Relaxed structures from a DFT study of As on Al's site at the prismatic stacking fault on (11-20) in AlN (P63mc)

They can include metastable forms and reference structures, such as a clean host or a free molecule. Learned potentials proposed many of the starting structures, and made any amorphous part.

A guest at one site (Al119AsN120), relaxed in r2SCAN:
240
Lattice="9.9579 0 0 0 10.7633 0 -2.4895 0 23.4933" pbc="T T T"
Al -0.006 0.886 0.731
N 3.069 0.879 0.738
N 8.058 0.893 0.732
N 0.56 4.485 0.733
Al 7.495 4.484 0.729
Al -0.002 6.286 0.719
N 3.083 6.265 0.726
Al 4.979 6.293 0.726
N 8.057 6.282 0.719
Al 2.488 9.847 0.727
N 5.571 9.834 0.74
N 0.59 9.859 0.726
Al 7.471 9.859 0.724
Al 4.963 0.845 0.774
Al 2.45 4.488 0.768
N 5.581 4.49 0.849
N 0.585 1.786 2.282
Al 2.479 1.781 2.289
N 5.561 1.776 2.299
Al 7.464 1.785 2.285
Al -0.008 3.578 2.288
N 3.067 3.577 2.298
Al 4.961 3.56 2.346
N 8.056 3.577 2.284
N 0.59 7.168 2.279
Al 2.489 7.167 2.282
N 5.569 7.164 2.287
Al 7.469 7.171 2.278
Al 0.001 8.962 2.279
N 3.079 8.957 2.283
Al 4.979 8.951 2.292
N 8.06 8.964 2.28
Al -0.002 0.888 3.836
N 3.078 0.887 3.838
N 8.056 0.89 3.836
N 0.586 4.478 3.836
Al 2.483 4.479 3.849
Al 7.467 4.478 3.839
Al -0.002 6.272 3.832
N 3.079 6.269 3.834
Al 4.979 6.265 3.84
N 8.057 6.272 3.83
N 0.59 9.859 3.832
Al 2.488 9.857 3.836
N 5.569 9.854 3.838
Al 7.47 9.859 3.834
Al 4.977 0.879 3.852
N 5.568 4.473 3.867
N 0.59 1.785 5.386
Al 2.489 1.788 5.391
N 5.57 1.783 5.396
Al 7.47 1.79 5.39
Al 0 3.579 5.39
N 3.079 3.581 5.395
Al 4.979 3.575 5.41
N 8.06 3.583 5.389
N 0.591 7.167 5.384
Al 2.491 7.172 5.386
N 5.571 7.166 5.388
Al 7.47 7.172 5.385
Al 0.002 8.961 5.386
N 3.081 8.964 5.387
Al 4.981 8.957 5.391
N 8.06 8.965 5.386
Al 0.002 0.882 6.937
N 3.083 0.898 6.939
Al 4.981 0.879 6.943
N 8.062 0.899 6.939
N 0.593 4.473 6.937
Al 2.49 4.49 6.94
N 5.574 4.473 6.949
Al 7.471 4.49 6.939
Al 0.002 6.264 6.935
N 3.083 6.281 6.936
Al 4.982 6.263 6.939
N 8.062 6.281 6.936
N 0.594 9.854 6.935
Al 2.491 9.871 6.936
N 5.573 9.853 6.939
Al 7.471 9.871 6.936
N 0.604 1.783 8.484
Al 2.495 1.812 8.493
N 5.583 1.782 8.488
Al 7.475 1.812 8.494
Al 0.006 3.563 8.494
N 3.094 3.592 8.486
Al 4.985 3.562 8.5
N 8.073 3.592 8.487
N 0.604 7.165 8.482
Al 2.495 7.196 8.49
N 5.584 7.165 8.484
Al 7.475 7.195 8.492
Al 0.006 8.945 8.493
Al 4.986 8.944 8.495
N 3.094 8.975 8.484
N 8.073 8.975 8.485
Al 0.015 0.891 10.01
Al 4.994 0.89 10.012
N 3.099 0.957 10.008
N 8.078 0.957 10.01
N 0.609 4.423 10.007
N 5.59 4.422 10.011
Al 2.504 4.489 10.006
Al 7.485 4.488 10.011
Al 0.015 6.276 10.009
N 3.099 6.342 10.005
Al 4.995 6.275 10.01
N 8.078 6.341 10.008
N 0.609 9.801 10.009
N 5.589 9.801 10.011
Al 2.505 9.867 10.01
Al 7.484 9.868 10.012
Al 2.508 0.892 11.81
Al 7.487 0.894 11.814
N 0.612 0.959 11.81
N 5.592 0.959 11.81
N 3.103 4.422 11.798
N 8.081 4.424 11.809
Al 0.017 4.49 11.81
Al 4.998 4.489 11.811
N 0.612 6.343 11.808
Al 2.509 6.277 11.808
N 5.591 6.344 11.809
Al 7.487 6.277 11.813
N 3.102 9.804 11.808
N 8.081 9.804 11.812
Al 0.018 9.869 11.814
Al 4.997 9.869 11.815
Al 0.013 1.818 13.329
N 3.101 1.788 13.328
Al 4.993 1.818 13.329
N 8.08 1.787 13.335
N 0.61 3.598 13.33
Al 2.502 3.567 13.312
N 5.593 3.597 13.33
Al 7.482 3.568 13.329
Al 0.014 7.2 13.33
N 3.102 7.172 13.327
Al 4.993 7.201 13.33
N 8.081 7.17 13.335
Al 2.504 8.95 13.329
Al 7.483 8.95 13.333
N 0.612 8.98 13.337
N 5.591 8.981 13.337
N 3.098 4.486 14.845
N 0.605 0.908 14.883
Al 2.504 0.89 14.881
N 5.586 0.909 14.882
Al 7.483 0.891 14.889
Al 0.012 4.501 14.88
Al 4.995 4.5 14.88
N 8.075 4.483 14.879
N 0.607 6.292 14.883
Al 2.507 6.276 14.879
N 5.586 6.292 14.882
Al 7.484 6.274 14.889
Al 0.014 9.881 14.889
N 3.096 9.865 14.877
Al 4.994 9.882 14.888
N 8.074 9.863 14.885
Al 0.017 1.803 16.435
N 3.099 1.802 16.42
Al 5 1.808 16.433
N 8.076 1.797 16.437
N 0.604 3.594 16.423
Al 2.503 3.591 16.382
N 5.595 3.598 16.424
Al 7.491 3.593 16.435
Al 0.023 7.185 16.438
N 3.1 7.191 16.418
Al 4.998 7.186 16.436
N 8.079 7.179 16.437
N 0.608 8.982 16.439
Al 2.51 8.981 16.434
N 5.587 8.98 16.437
Al 7.486 8.973 16.44
N 3.098 4.495 17.882
N 0.611 0.912 17.993
Al 2.511 0.925 17.981
N 5.588 0.909 17.989
Al 7.487 0.904 17.992
N -1.863 4.493 17.984
Al 0.033 4.497 17.982
Al 4.993 4.493 17.98
N 0.621 6.289 17.99
Al 2.526 6.293 17.976
N 5.59 6.288 17.991
Al 7.491 6.283 17.993
N -1.882 9.875 17.991
Al 0.016 9.882 17.989
N 3.099 9.905 17.974
Al 4.998 9.881 17.988
Al 0.027 1.802 19.549
Al 5.002 1.811 19.54
N 0.618 3.597 19.549
Al 2.53 3.635 19.456
N 5.639 3.577 19.506
Al 7.511 3.587 19.53
N -1.864 7.186 19.541
Al 0.031 7.188 19.538
Al 4.991 7.191 19.54
N 3.096 7.274 19.49
N 0.602 8.992 19.547
Al 2.501 9.022 19.522
N 5.592 8.988 19.542
Al 7.488 8.976 19.543
N -1.868 1.79 19.551
N 3.095 1.818 19.551
N 3.268 4.729 20.689
Al 5.038 4.538 21.016
Al 2.528 6.341 21.023
N 0.6 0.906 21.117
Al 2.496 0.894 21.09
N 5.574 0.904 21.1
Al 7.473 0.895 21.094
N -1.883 4.489 21.104
Al 0.012 4.494 21.092
N 0.615 6.282 21.102
N 5.636 6.33 21.099
Al 7.509 6.3 21.098
N -1.888 9.868 21.108
Al 0.011 9.868 21.104
N 3.09 9.875 21.103
Al 4.992 9.87 21.097
N 5.541 3.605 22.635
Al 4.994 7.176 22.646
N 3.094 1.686 22.718
N -1.926 1.783 22.665
Al -0.036 1.751 22.677
Al 5.009 1.788 22.661
N 0.486 3.558 22.714
As 2.503 3.594 22.652
Al 7.464 3.592 22.652
N -1.875 7.179 22.669
Al 0.021 7.172 22.657
N 3.089 7.165 22.65
N 0.602 8.969 22.662
Al 2.503 8.967 22.655
N 5.574 8.977 22.661
Al 7.475 8.969 22.657

A guest at one site (Al119AsN120), relaxed in r2SCAN:
240
Lattice="9.9579 0 0 0 10.7633 0 -2.4895 0 23.4933" pbc="T T T"
Al 5.014 0.811 0.733
Al 0.036 0.892 0.734
N 3.101 0.907 0.717
N 0.562 4.497 0.727
Al 2.452 4.529 0.749
Al 7.497 4.494 0.725
Al -0.004 6.298 0.721
N 3.072 6.306 0.726
Al 4.968 6.349 0.739
N 8.061 6.292 0.718
N 0.617 9.862 0.721
Al 2.512 9.868 0.722
Al 7.472 9.866 0.727
N 8.122 0.878 0.758
N 5.582 4.584 0.789
N 5.576 9.78 0.778
N 0.615 1.804 2.282
Al 2.51 1.801 2.273
N 5.579 1.793 2.264
Al 7.485 1.789 2.27
Al 0 3.588 2.283
N 3.085 3.604 2.268
Al 4.981 3.586 2.295
N 8.059 3.589 2.278
N 0.592 7.179 2.28
Al 2.486 7.19 2.288
N 5.575 7.175 2.309
Al 7.473 7.181 2.282
Al 0.01 8.976 2.277
N 3.082 8.976 2.29
Al 4.981 8.951 2.318
N 8.074 8.967 2.283
Al 0.01 0.902 3.83
N 3.093 0.906 3.829
Al 4.993 0.9 3.831
N 8.068 0.902 3.834
N 0.595 4.487 3.831
Al 2.494 4.49 3.834
N 5.573 4.478 3.841
Al 7.473 4.486 3.833
Al 0.003 6.281 3.832
N 3.082 6.282 3.833
Al 4.983 6.271 3.843
N 8.063 6.278 3.832
N 0.598 9.873 3.832
Al 2.496 9.877 3.836
N 5.58 9.871 3.848
Al 7.481 9.87 3.831
N 0.599 1.795 5.385
Al 2.498 1.799 5.383
N 5.578 1.794 5.387
Al 7.478 1.798 5.384
Al 0.007 3.588 5.385
N 3.086 3.593 5.385
Al 4.986 3.584 5.392
N 8.066 3.592 5.386
N 0.596 7.177 5.384
Al 2.495 7.183 5.386
N 5.575 7.174 5.391
Al 7.475 7.18 5.384
Al 0.007 8.971 5.383
N 3.087 8.976 5.387
Al 4.987 8.97 5.393
N 8.066 8.973 5.387
Al 0.006 0.89 6.933
N 3.087 0.907 6.935
Al 4.986 0.888 6.934
N 8.066 0.907 6.937
N 0.597 4.48 6.936
Al 2.494 4.498 6.934
N 5.576 4.479 6.94
Al 7.475 4.497 6.934
Al 0.005 6.272 6.933
N 3.086 6.289 6.937
Al 4.984 6.27 6.938
N 8.065 6.288 6.937
N 0.597 9.862 6.936
Al 2.495 9.879 6.935
N 5.577 9.861 6.943
Al 7.475 9.878 6.934
N 0.605 1.788 8.484
Al 2.497 1.818 8.49
N 5.584 1.788 8.485
Al 7.476 1.818 8.491
Al 0.007 3.568 8.49
N 3.095 3.599 8.484
Al 4.986 3.567 8.493
N 8.074 3.598 8.485
N 0.605 7.17 8.484
Al 2.496 7.2 8.491
N 5.584 7.169 8.487
Al 7.476 7.2 8.491
Al 4.987 8.95 8.494
Al 0.007 8.95 8.491
N 3.095 8.98 8.485
N 8.074 8.98 8.486
Al 0.014 0.897 10.009
Al 4.994 0.896 10.009
N 3.098 0.963 10.009
N 8.077 0.963 10.01
N 0.608 4.424 10.009
N 5.587 4.423 10.011
Al 2.504 4.49 10.008
Al 7.483 4.49 10.009
Al 0.014 6.278 10.008
N 3.097 6.343 10.009
Al 4.993 6.277 10.01
N 8.076 6.343 10.01
N 0.608 9.807 10.009
N 5.588 9.806 10.012
Al 2.504 9.873 10.008
Al 7.483 9.872 10.009
Al 2.504 0.896 11.811
Al 7.483 0.896 11.812
N 0.608 0.963 11.811
N 5.587 0.963 11.811
N 3.097 4.424 11.81
N 8.077 4.424 11.811
Al 0.014 4.49 11.812
Al 4.993 4.49 11.813
N 0.608 6.344 11.811
Al 2.503 6.277 11.811
N 5.587 6.343 11.812
Al 7.483 6.277 11.812
N 3.098 9.806 11.809
N 8.077 9.806 11.811
Al 0.014 9.873 11.811
Al 4.993 9.872 11.813
Al 0.008 1.818 13.33
N 3.095 1.788 13.336
Al 4.987 1.818 13.33
N 8.074 1.788 13.337
N 0.605 3.599 13.336
Al 2.497 3.568 13.328
N 5.584 3.598 13.337
Al 7.476 3.568 13.33
Al 0.007 7.2 13.329
N 3.095 7.169 13.333
Al 4.986 7.2 13.33
N 8.073 7.17 13.336
Al 2.497 8.95 13.327
N 0.605 8.98 13.335
N 5.584 8.98 13.336
Al 7.476 8.95 13.33
N 0.598 0.907 14.885
Al 2.496 0.888 14.886
N 5.577 0.907 14.884
Al 7.475 0.89 14.888
Al 0.005 4.498 14.887
N 3.086 4.479 14.881
Al 4.985 4.497 14.887
N 8.065 4.48 14.885
N 0.596 6.289 14.883
Al 2.495 6.271 14.883
N 5.576 6.288 14.884
Al 7.474 6.272 14.888
Al 0.006 9.88 14.886
N 3.088 9.861 14.878
Al 4.986 9.878 14.887
N 8.066 9.862 14.884
Al 0.009 1.799 16.438
N 3.088 1.794 16.434
Al 4.988 1.798 16.437
N 8.067 1.795 16.436
N 0.596 3.593 16.436
Al 2.496 3.584 16.429
N 5.577 3.592 16.435
Al 7.476 3.588 16.436
Al 0.006 7.183 16.435
N 3.085 7.174 16.429
Al 4.986 7.18 16.437
N 8.064 7.177 16.437
N 0.597 8.976 16.433
Al 2.498 8.97 16.428
N 5.577 8.973 16.434
Al 7.476 8.971 16.438
N 0.604 0.906 17.992
Al 2.504 0.9 17.99
N 5.578 0.902 17.987
Al 7.478 0.902 17.991
N -1.894 4.487 17.99
Al 0.004 4.49 17.987
N 3.084 4.478 17.979
Al 4.984 4.486 17.988
N 0.593 6.282 17.987
Al 2.493 6.271 17.978
N 5.573 6.278 17.989
Al 7.472 6.281 17.989
N -1.891 9.873 17.989
Al 0.006 9.877 17.985
N 3.09 9.871 17.973
Al 4.991 9.87 17.99
N -1.875 1.804 19.539
Al 0.021 1.801 19.547
Al 2.491 3.586 19.526
N 5.569 3.589 19.543
Al 7.468 3.588 19.538
N -1.898 7.179 19.541
Al -0.003 7.19 19.533
N 3.085 7.175 19.512
Al 4.984 7.181 19.539
N 0.592 8.976 19.531
Al 2.491 8.951 19.503
N 5.584 8.967 19.538
Al 7.479 8.976 19.544
N 3.089 1.793 19.557
Al 4.995 1.789 19.551
N 0.595 3.604 19.553
N 3.092 4.584 21.032
N 3.087 9.78 21.043
Al 2.524 0.811 21.088
N 0.612 0.907 21.103
N 5.633 0.878 21.063
Al 7.505 0.893 21.087
N -1.927 4.497 21.094
Al -0.037 4.529 21.072
Al 5.007 4.494 21.096
N 0.583 6.306 21.095
Al 2.478 6.349 21.082
N 5.571 6.292 21.103
Al 7.465 6.298 21.1
N -1.873 9.862 21.099
Al 0.023 9.868 21.098
Al 4.982 9.866 21.094
N 3.268 1.312 22.657
Al 5.036 1.7 22.657
N -1.888 1.797 22.657
Al 0.007 1.791 22.657
As 2.499 3.583 22.657
N 5.541 3.564 22.657
Al 7.463 3.587 22.657
N 0.482 3.66 22.657
N -1.897 7.184 22.657
Al 0 7.197 22.657
N 3.08 7.181 22.657
Al 4.981 7.188 22.657
N 0.609 8.981 22.657
Al 2.514 8.983 22.657
N 5.576 8.979 22.657
Al 7.477 8.982 22.657

A guest at one site (Al119AsN120), relaxed in r2SCAN:
240
Lattice="9.9579 0 0 0 10.7633 0 -2.4895 0 23.4933" pbc="T T T"
Al 0.003 0.893 0.727
N 3.087 0.903 0.704
Al 4.984 0.892 0.731
N 8.062 0.901 0.722
N 0.604 4.486 0.717
Al 2.5 4.492 0.729
Al 0.038 6.297 0.723
N 3.103 6.28 0.719
N 8.123 6.327 0.722
N 0.6 9.865 0.713
Al 2.499 9.865 0.717
N 5.578 9.873 0.718
Al 7.479 9.867 0.725
Al 7.526 4.536 0.805
Al 5.015 6.339 0.799
N 5.756 4.726 1.132
N 0.619 1.787 2.27
Al 2.515 1.8 2.272
N 5.583 1.815 2.27
Al 7.489 1.808 2.281
Al 0.041 3.584 2.291
N 3.105 3.594 2.272
N 8.126 3.574 2.315
N 0.623 7.184 2.28
Al 2.519 7.185 2.282
Al 7.479 7.189 2.281
N 5.583 7.271 2.331
Al 0.018 8.973 2.278
N 3.089 8.989 2.274
Al 4.988 9.019 2.3
N 8.08 8.986 2.279
Al 5.018 3.632 2.365
Al 0.016 0.902 3.829
N 3.099 0.909 3.828
Al 4.999 0.922 3.84
N 8.075 0.906 3.833
N 0.625 4.491 3.837
Al 2.52 4.494 3.838
Al 7.48 4.49 3.842
Al 0.02 6.281 3.828
N 3.108 6.287 3.831
Al 5.013 6.291 3.845
N 8.077 6.286 3.83
N 0.606 9.872 3.83
Al 2.503 9.879 3.832
N 5.586 9.902 3.847
Al 7.486 9.879 3.833
N 5.585 4.492 3.939
N 0.606 1.794 5.384
Al 2.504 1.801 5.385
N 5.586 1.799 5.402
Al 7.488 1.806 5.388
Al 0.02 3.591 5.386
N 3.091 3.591 5.398
Al 4.99 3.588 5.439
N 8.083 3.596 5.398
N 0.608 7.177 5.384
Al 2.51 7.182 5.382
N 5.588 7.189 5.404
Al 7.485 7.183 5.386
Al 0.016 8.97 5.381
N 3.096 8.979 5.382
Al 4.997 8.978 5.387
N 8.075 8.977 5.385
Al 0.012 0.889 6.932
N 3.093 0.905 6.937
Al 4.992 0.887 6.94
N 8.073 0.906 6.939
N 0.604 4.481 6.942
Al 2.499 4.498 6.94
Al 7.483 4.498 6.942
Al 0.013 6.271 6.932
N 3.094 6.289 6.938
Al 4.994 6.273 6.942
N 8.074 6.29 6.939
N 0.604 9.86 6.936
Al 2.502 9.878 6.932
N 5.583 9.862 6.944
Al 7.481 9.879 6.934
N 5.585 4.483 6.977
N 0.61 1.785 8.485
Al 2.501 1.815 8.491
N 5.588 1.785 8.493
Al 7.481 1.816 8.493
Al 0.012 3.566 8.491
N 3.098 3.595 8.49
Al 4.99 3.564 8.51
N 8.08 3.595 8.492
N 0.61 7.168 8.486
Al 2.502 7.198 8.491
N 5.589 7.169 8.495
Al 7.48 7.198 8.492
Al 0.012 8.947 8.488
Al 4.991 8.947 8.493
N 3.099 8.978 8.484
N 8.079 8.978 8.485
Al 0.016 0.891 10.007
Al 4.995 0.889 10.011
N 3.099 0.956 10.01
N 8.079 0.956 10.012
N 0.61 4.421 10.011
N 5.591 4.419 10.024
Al 2.504 4.487 10.009
Al 7.485 4.486 10.012
Al 0.016 6.275 10.008
N 3.1 6.341 10.011
Al 4.996 6.274 10.013
N 8.079 6.341 10.013
N 0.61 9.801 10.009
N 5.589 9.801 10.013
Al 2.506 9.866 10.006
Al 7.485 9.867 10.008
Al 2.503 0.888 11.808
Al 7.482 0.888 11.811
N 0.608 0.955 11.81
N 5.587 0.954 11.814
N 3.097 4.419 11.81
N 8.077 4.42 11.814
Al 0.013 4.486 11.809
Al 4.992 4.486 11.816
N 0.608 6.339 11.812
Al 2.503 6.272 11.811
N 5.587 6.339 11.817
Al 7.482 6.272 11.813
N 3.097 9.798 11.81
N 8.076 9.798 11.812
Al 0.014 9.865 11.809
Al 4.993 9.864 11.812
Al 0.004 1.81 13.326
N 3.092 1.779 13.333
Al 4.983 1.81 13.329
N 8.071 1.78 13.337
N 0.602 3.589 13.332
Al 2.493 3.559 13.321
N 5.582 3.589 13.338
Al 7.473 3.56 13.328
Al 0.004 7.192 13.329
N 3.092 7.162 13.337
Al 4.983 7.193 13.332
N 8.071 7.162 13.339
Al 2.494 8.941 13.326
Al 7.473 8.942 13.329
N 0.602 8.972 13.335
N 5.582 8.972 13.338
N 0.591 0.895 14.881
Al 2.489 0.876 14.878
N 5.571 0.896 14.883
Al 7.468 0.879 14.884
Al -0.002 4.487 14.879
N 3.082 4.47 14.872
Al 4.98 4.487 14.884
N 8.059 4.47 14.884
N 0.592 6.278 14.883
Al 2.49 6.261 14.882
N 5.571 6.279 14.887
Al 7.468 6.262 14.886
Al 0 9.868 14.884
N 3.081 9.85 14.882
Al 4.98 9.869 14.886
N 8.06 9.851 14.886
Al -0.002 1.785 16.43
N 3.078 1.78 16.425
Al 4.979 1.787 16.432
N 8.057 1.782 16.435
N 0.588 3.578 16.425
Al 2.487 3.573 16.411
N 5.568 3.58 16.433
Al 7.466 3.576 16.431
Al -0.001 7.169 16.434
N 3.079 7.163 16.433
Al 4.979 7.169 16.437
N 8.058 7.164 16.437
N 0.59 8.961 16.433
Al 2.49 8.955 16.43
N 5.569 8.962 16.435
Al 7.468 8.958 16.435
N 0.586 0.885 17.982
Al 2.486 0.877 17.969
N 5.565 0.887 17.986
Al 7.464 0.885 17.985
N -1.905 4.475 17.985
Al -0.009 4.476 17.971
N 3.076 4.47 17.954
Al 4.975 4.475 17.983
N 0.587 6.267 17.987
Al 2.488 6.263 17.981
N 5.565 6.269 17.992
Al 7.465 6.269 17.989
N -1.902 9.856 17.989
Al -0.003 9.855 17.985
N 3.078 9.851 17.983
Al 4.978 9.856 17.987
N -1.907 1.783 19.539
Al -0.012 1.778 19.532
N 3.07 1.773 19.522
Al 4.973 1.782 19.537
N 0.575 3.574 19.523
Al 2.469 3.558 19.474
N 5.564 3.574 19.538
Al 7.458 3.575 19.533
N -1.901 7.166 19.542
Al -0.002 7.164 19.539
N 3.078 7.162 19.534
Al 4.977 7.168 19.544
Al 2.488 8.948 19.53
N 0.588 8.955 19.538
N 5.569 8.961 19.541
Al 7.467 8.96 19.542
Al 2.472 0.842 21.047
N 3.089 4.488 20.971
N 0.578 0.877 21.083
N 5.566 0.891 21.089
Al 7.46 0.883 21.09
N -1.931 4.482 21.088
Al -0.041 4.485 21.053
Al 5.004 4.482 21.093
N 0.591 6.263 21.095
Al 2.488 6.29 21.095
N 5.565 6.279 21.102
Al 7.464 6.283 21.102
Al -0.004 9.844 21.094
N 3.079 9.831 21.081
N -1.901 9.856 21.095
Al 4.979 9.856 21.097
Al -0.038 1.748 22.637
N 3.091 1.683 22.597
N -1.928 1.781 22.65
N 0.485 3.555 22.6
N -1.877 7.177 22.646
Al 5.007 1.785 22.654
As 2.501 3.591 22.662
N 5.539 3.602 22.68
Al 7.462 3.589 22.663
Al 0.019 7.169 22.657
N 3.087 7.162 22.664
Al 4.992 7.173 22.668
N 0.6 8.966 22.652
Al 2.501 8.964 22.659
N 5.572 8.974 22.654
Al 7.473 8.966 22.657
